Relaxed structures: Pm-3n Nb3Ge(110) on Pm-3m Ti3AlC(110)

2 cells of Nb3Ge(110) on 3 of Ti3AlC(110), with [1-10] along [1-11]; the film is strained by −0.7% and −0.7% in the plane and +0.6% along its normal. The learned potential PET-MAD placed the film on the substrate, for up to three pairs of terminations. DFT then relaxed up to 6 Å on each side of the interface, with the rest of the substrate held and the rest of the film rigid, and the same atoms of each slab alone.

The interface (12 Al, 12 C, 16 Ge, 48 Nb and 36 Ti atoms), relaxed in r2SCAN+rVV10:
124
Lattice="4.163 5.8873 0 -8.326 5.8873 0 0 0 38.4" pbc="T T F"
Ti -6.249 4.454 6.718
Ti -2.087 4.454 6.718
Ti 2.076 4.454 6.718
Ti -6.251 7.316 6.709
Ti -2.088 7.316 6.709
Ti 2.075 7.316 6.709
Al -0.005 2.942 8.021
Al -4.168 8.829 8.021
Al -0.005 8.829 8.021
C -6.251 5.889 8.133
Ti -4.169 5.885 8.133
C -2.088 5.889 8.133
Ti -0.006 5.885 8.133
C 2.075 5.889 8.133
Ti 4.157 5.885 8.133
Ti -2.081 1.483 9.582
Ti -2.084 4.405 9.581
Ti 2.079 4.405 9.581
Ti -6.244 7.37 9.582
Ti -2.081 7.37 9.582
Ti -2.084 10.292 9.581
C -2.086 2.943 11.046
Ti -0.004 2.943 11.046
C 2.077 2.943 11.046
Al -4.167 5.889 11.037
Al -0.004 5.889 11.037
Al 4.159 5.889 11.037
Ti -4.167 8.83 11.046
C -2.086 8.831 11.046
Ti -0.004 8.83 11.046
Ti -6.244 4.418 12.505
Ti -2.09 4.407 12.517
Ti 2.08 4.436 12.514
Ti 2.076 7.338 12.514
Ti -6.243 7.366 12.517
Ti -2.088 7.355 12.505
Al -0.004 2.944 13.977
Al -4.145 2.96 13.976
C -6.259 5.895 13.967
Ti -4.167 5.887 14.006
C -2.076 5.879 13.967
Ti 0.012 5.883 13.963
C 2.077 5.887 14.04
Ti 4.143 5.89 13.962
Al -4.189 8.814 13.976
Ti -1.99 7.379 15.393
Ti -2.181 10.282 15.393
Ti -2.122 1.527 15.477
Ti 2.115 4.36 15.477
Ti -2.026 4.498 15.515
Ti -6.308 7.276 15.514
Al -4.168 5.887 16.759
Ti -0.004 2.943 16.885
C -2.086 8.83 16.851
Al -0.032 0.091 16.97
Ti -4.169 3.094 16.983
C -2.102 3.078 16.975
Al 0.024 5.795 16.971
C -6.233 8.696 16.974
Ti -4.166 8.679 16.982
Nb -1.892 7.255 18.314
Nb -2.28 10.404 18.315
Nb 2.278 4.431 18.389
Nb 1.879 7.341 18.388
Nb -2.023 4.337 18.859
Nb -6.311 7.434 18.857
Nb -4.167 5.886 19.429
Nb -0.003 2.942 19.614
Nb 0.486 5.897 20.098
Nb 3.669 5.876 20.1
Nb -0.546 8.78 20.07
Nb -3.625 8.88 20.07
Ge -2.154 2.158 21.106
Ge 2.145 3.728 21.107
Ge -6.25 5.13 21.091
Ge -2.085 6.642 21.091
Nb -3.646 4.393 21.917
Nb -4.689 7.379 21.916
Nb 0.536 1.431 21.952
Nb -0.545 4.454 21.951
Nb 2.077 5.886 22.885
Nb -0.009 7.363 22.875
Nb -2.086 8.83 22.851
Nb -4.163 10.297 22.876
Nb -1.568 2.939 23.757
Nb 1.56 2.946 23.757
Nb -5.731 5.883 23.757
Nb -2.603 5.889 23.757
Ge -0.004 0.734 24.675
Ge -4.167 3.677 24.675
Ge -0.005 5.15 24.673
Ge -4.168 8.093 24.673
Nb 2.595 4.414 25.593
Nb -1.568 7.357 25.593
Nb 1.559 7.359 25.592
Nb -2.604 10.303 25.592
Nb -0.004 2.943 26.5
Nb -2.087 4.416 26.5
Nb -4.167 5.886 26.5
Nb -6.25 7.36 26.5
Nb 0.517 5.891 27.427
Nb 3.637 5.886 27.427
Nb -3.646 8.834 27.427
Nb -0.526 8.829 27.427
Ge -2.097 2.192 28.307
Ge 2.087 3.695 28.311
Ge -6.26 5.136 28.307
Ge -2.076 6.639 28.311
Nb 0.572 1.553 29.225
Nb -0.581 4.339 29.222
Nb -3.591 4.497 29.225
Nb -4.744 7.282 29.222
Nb 2.079 5.89 30.149
Nb -2.084 8.834 30.149
Nb -0.002 7.361 30.151
Nb -4.165 10.304 30.151
Nb -1.631 2.849 31.116
Nb 1.628 3.049 31.119
Nb -5.793 5.792 31.116
Nb -2.535 5.993 31.119
Ge 0.033 0.784 31.73
Ge -4.13 3.727 31.73
Ge -0.038 5.105 31.731
Ge -4.201 8.049 31.731

The strained slab of Pm-3n Nb3Ge(110) alone (16 Ge and 48 Nb atoms), relaxed in r2SCAN+rVV10:
64
Lattice="4.163 5.8873 0 -8.326 5.8873 0 0 0 26.88" pbc="T T F"
Nb 2.459 4.216 6.799
Nb -1.705 7.16 6.799
Nb 1.694 7.551 6.798
Nb -2.469 10.494 6.798
Nb -0.005 2.94 7.704
Nb -2.087 4.411 7.706
Nb -4.168 5.884 7.704
Nb -6.25 7.355 7.705
Nb 0.536 5.912 8.318
Nb 3.617 5.856 8.318
Nb -0.545 8.799 8.318
Nb -3.627 8.855 8.318
Ge -2.097 2.19 9.452
Ge 2.086 3.689 9.452
Ge -6.26 5.134 9.451
Ge -2.078 6.633 9.452
Nb 0.515 1.468 10.321
Nb -3.648 4.411 10.321
Nb -0.525 4.412 10.32
Nb -4.688 7.356 10.321
Nb 2.076 5.883 11.212
Nb -0.005 7.355 11.212
Nb -2.087 8.827 11.212
Nb -4.168 10.299 11.212
Nb -1.569 2.937 12.115
Nb 1.559 2.943 12.114
Nb -5.732 5.88 12.115
Nb -2.604 5.887 12.114
Ge -0.005 0.731 13.033
Ge -4.168 3.674 13.033
Ge -0.006 5.147 13.031
Ge -4.169 8.09 13.031
Nb 2.594 4.411 13.951
Nb -1.569 7.354 13.951
Nb 1.558 7.356 13.95
Nb -2.605 10.3 13.95
Nb -0.005 2.94 14.858
Nb -2.088 4.413 14.858
Nb -4.168 5.883 14.858
Nb -6.251 7.357 14.858
Nb 0.516 5.888 15.784
Nb 3.636 5.883 15.785
Nb -3.647 8.831 15.784
Nb -0.527 8.826 15.785
Ge -2.098 2.189 16.665
Ge 2.086 3.692 16.668
Ge -6.261 5.133 16.665
Ge -2.077 6.636 16.668
Nb 0.571 1.55 17.583
Nb -0.582 4.336 17.579
Nb -3.592 4.494 17.583
Nb -4.745 7.28 17.579
Nb 2.078 5.887 18.506
Nb -0.003 7.358 18.508
Nb -2.085 8.831 18.506
Nb -4.166 10.301 18.508
Nb -1.631 2.846 19.474
Nb 1.627 3.046 19.477
Nb -5.794 5.789 19.474
Nb -2.536 5.99 19.477
Ge 0.032 0.781 20.087
Ge -4.131 3.724 20.087
Ge -0.039 5.102 20.088
Ge -4.202 8.046 20.088

The interface (12 Al, 12 C, 16 Ge, 48 Nb and 36 Ti atoms), relaxed in r2SCAN+rVV10:
124
Lattice="4.163 5.8873 0 -8.326 5.8873 0 0 0 38.4" pbc="T T F"
Ti -0.001 2.942 6.644
Ti -4.164 8.83 6.644
Ti -0.001 8.83 6.644
C -2.08 2.941 6.807
C -6.243 8.829 6.807
C -2.08 8.829 6.807
Al -0.001 0.002 6.972
Al -4.164 5.889 6.972
Al -0.001 5.889 6.972
Ti -6.243 4.449 8.15
Ti -2.08 4.449 8.15
Ti 2.083 4.449 8.15
Ti -6.244 7.324 8.15
Ti -2.081 7.324 8.15
Ti 2.082 7.324 8.15
Al -0.001 2.943 9.657
C -6.244 5.888 9.684
C -2.081 5.888 9.684
C 2.082 5.888 9.684
Al -4.164 8.831 9.657
Al -0.001 8.831 9.657
Ti -4.163 5.883 9.76
Ti 0 5.883 9.76
Ti -4.163 11.771 9.76
Ti -2.079 4.412 11.146
Ti 2.084 4.412 11.146
Ti -2.079 10.299 11.146
Ti -2.077 1.47 11.152
Ti -6.24 7.357 11.152
Ti -2.077 7.357 11.152
Ti -4.16 8.827 12.536
Al 0.003 0.003 12.63
C -2.078 2.942 12.622
Ti 0.008 2.921 12.606
C 2.086 2.949 12.624
Ti -4.164 2.962 12.599
Al -4.163 5.878 12.633
C -2.08 8.826 12.623
Al 0.006 5.882 12.651
Ti -2.047 4.402 14.105
Ti 2.122 4.42 14.108
Ti -2.09 7.334 14.082
Ti -6.191 7.367 14.093
Ti 2.045 7.368 14.105
Ti -2.142 10.276 14.109
Ti 0.009 0.112 15.533
Al 0.004 2.974 15.525
Ti -4.17 5.783 15.546
Al -4.152 8.815 15.474
Al 0 8.814 15.52
C -6.241 5.878 15.562
C -2.081 5.86 15.571
C 2.074 5.928 15.584
Ti 0 5.872 15.758
Ti 2.299 4.372 16.942
Ti -2.2 7.446 16.904
Ti -6.168 7.444 17.013
Ti -2.106 4.479 17.142
Ti -2.201 10.273 17.098
Ti 2.096 7.275 17.198
Nb -4.086 3.015 18.351
Nb -0.062 3.095 18.352
Nb -8.097 5.952 18.517
Nb -4.376 6.067 18.506
Nb -0.107 6 19.055
Nb -4.239 9 19.207
Nb -2.111 7.577 19.53
Nb 2.05 4.686 19.569
Nb -1.581 1.724 20.089
Nb -2.683 4.543 20.127
Nb -5.757 4.663 20.168
Nb -6.8 7.495 20.168
Ge -0.06 3.829 21.169
Ge -4.194 6.787 21.224
Ge -0.005 8.304 21.185
Ge -4.178 11.25 21.238
Nb -1.581 6.031 22.026
Nb 1.514 6.088 21.999
Nb -2.624 9.034 22.036
Nb -5.763 8.98 22.057
Nb -2.122 3.133 22.942
Nb -0.046 1.671 22.967
Nb -4.192 4.598 22.959
Nb -6.285 6.076 22.963
Nb 0.476 4.6 23.847
Nb -3.687 7.544 23.847
Nb -0.559 7.55 23.847
Nb -4.722 10.494 23.847
Ge -2.122 5.338 24.765
Ge 2.039 6.811 24.763
Ge -6.285 8.282 24.765
Ge -2.124 9.754 24.763
Nb -3.687 3.131 25.683
Nb -0.56 3.132 25.682
Nb -7.85 6.074 25.683
Nb -4.723 6.076 25.682
Nb 2.04 4.603 26.59
Nb -0.043 6.077 26.59
Nb -2.123 7.547 26.59
Nb -4.206 9.021 26.59
Nb -1.602 1.664 27.517
Nb -5.765 4.608 27.517
Nb -2.644 4.603 27.517
Nb -6.807 7.547 27.517
Ge -0.052 3.853 28.397
Ge -4.215 6.797 28.397
Ge -0.032 8.3 28.401
Ge -4.195 11.243 28.401
Nb 1.463 6 29.312
Nb -1.547 6.158 29.315
Nb -2.7 8.944 29.312
Nb -5.71 9.101 29.315
Nb -0.04 1.663 30.239
Nb -2.121 3.134 30.241
Nb -4.203 4.607 30.239
Nb -6.284 6.078 30.241
Nb 0.414 4.509 31.206
Nb -3.749 7.453 31.206
Nb -0.491 7.654 31.209
Nb -4.654 10.597 31.209
Ge -2.086 5.388 31.82
Ge 2.007 6.766 31.821
Ge -6.249 8.332 31.82
Ge -2.156 9.71 31.821

The interface (12 Al, 12 C, 16 Ge, 48 Nb and 36 Ti atoms), relaxed in r2SCAN+rVV10:
124
Lattice="4.163 5.8873 0 -8.326 5.8873 0 0 0 40.32" pbc="T T F"
Ti -2.085 1.642 7.413
Ti -6.248 7.529 7.413
Ti -2.085 7.529 7.413
C -6.246 5.856 8.41
C -2.083 5.856 8.41
C 2.08 5.856 8.41
Ti -4.163 5.812 8.553
Ti 0 5.812 8.553
Ti -4.163 11.699 8.553
Al -0.002 2.794 8.711
Al -4.165 8.681 8.711
Al -0.002 8.681 8.711
Ti -2.083 4.271 9.843
Ti 2.08 4.271 9.843
Ti -2.083 10.159 9.843
Ti -6.244 7.254 10.106
Ti -2.081 7.254 10.106
Ti 2.082 7.254 10.106
C -2.086 2.937 11.463
Ti -0.005 2.903 11.52
C 2.077 2.937 11.463
Al -4.168 5.825 11.451
Al -0.005 5.825 11.451
Ti -4.168 8.79 11.52
C -2.086 8.824 11.463
Ti -0.005 8.79 11.52
Al -4.168 11.713 11.451
Ti -2.082 1.472 12.931
Ti -6.244 4.415 12.931
Ti -2.082 4.415 12.931
Ti 2.082 4.416 12.931
Ti -6.245 7.359 12.931
Ti -2.082 7.359 12.931
Ti -0.004 5.861 14.329
Ti 0.01 0.018 14.425
Al 0.051 2.946 14.405
C 2.092 5.827 14.408
Ti -4.185 5.865 14.394
C -2.104 5.901 14.376
Al -4.175 8.828 14.43
Al -0.041 8.809 14.386
C -6.251 5.902 14.451
Ti -2.107 4.372 15.773
Ti 2.043 7.378 15.78
Ti -2.116 10.218 15.859
Ti -2.063 7.251 15.961
Ti -6.189 7.413 15.959
Ti 2.123 4.521 16.082
Al -0.054 5.867 17.095
Ti -0.019 2.854 17.243
C -2.077 2.922 17.286
Ti -4.115 3.042 17.315
Al -4.231 5.845 17.33
Ti -4.077 8.745 17.336
Al -8.237 5.972 17.365
C -1.998 8.666 17.446
C 2.099 3.191 17.667
Ti 1.906 7.048 18.509
Ti -2.045 4.64 18.553
Ti -2.204 10.265 18.69
Nb -6.08 7.419 18.882
Nb 0.502 4.243 19.324
Nb -0.993 7.471 19.273
Nb -5.103 10.283 19.441
Nb -0.25 1.353 20.339
Nb -4.402 4.442 20.445
Nb -2.421 2.835 20.616
Nb -6.603 5.729 20.957
Nb -3.015 8.67 21.111
Nb -1.815 5.815 21.21
Nb 1.204 5.814 21.206
Nb -6.036 8.742 21.397
Ge -0.294 3.627 22.222
Ge -0.41 8.01 22.202
Ge -4.397 6.574 22.334
Ge -4.632 10.916 22.3
Nb -1.922 1.395 23.129
Nb -2.914 4.317 23.126
Nb -7.121 7.302 23.196
Nb -1.923 10.123 23.165
Nb -0.329 5.801 24.025
Nb 1.75 4.315 24.063
Nb -2.391 7.254 24.058
Nb -4.484 8.71 24.089
Nb -3.97 2.838 24.961
Nb -0.843 2.844 24.961
Nb -8.133 5.781 24.961
Nb -5.006 5.788 24.961
Ge -2.408 5.048 25.877
Ge 1.757 6.519 25.879
Ge -6.571 7.992 25.877
Ge -2.406 9.463 25.879
Nb 0.193 4.312 26.797
Nb -3.97 7.255 26.797
Nb -0.844 7.257 26.796
Nb -5.007 10.201 26.796
Nb -0.327 1.371 27.704
Nb -2.407 2.841 27.704
Nb -4.49 4.314 27.704
Nb -6.57 5.784 27.704
Nb -1.885 5.789 28.631
Nb 1.235 5.784 28.631
Nb -6.048 8.732 28.631
Nb -2.928 8.728 28.631
Ge -0.316 3.593 29.515
Ge -4.479 6.537 29.515
Ge -0.336 7.978 29.511
Ge -4.499 10.921 29.511
Nb -1.831 1.451 30.429
Nb -2.984 4.237 30.426
Nb -5.994 4.395 30.429
Nb -7.147 7.181 30.426
Nb 1.759 4.315 31.355
Nb -0.323 5.788 31.353
Nb -2.404 7.259 31.355
Nb -4.486 8.732 31.353
Nb -0.775 2.947 32.323
Nb -4.938 5.891 32.323
Nb 0.13 8.634 32.32
Nb -4.033 11.578 32.32
Ge -2.44 5.003 32.935
Ge 1.793 6.569 32.934
Ge -6.603 7.947 32.935
Ge -2.37 9.513 32.934
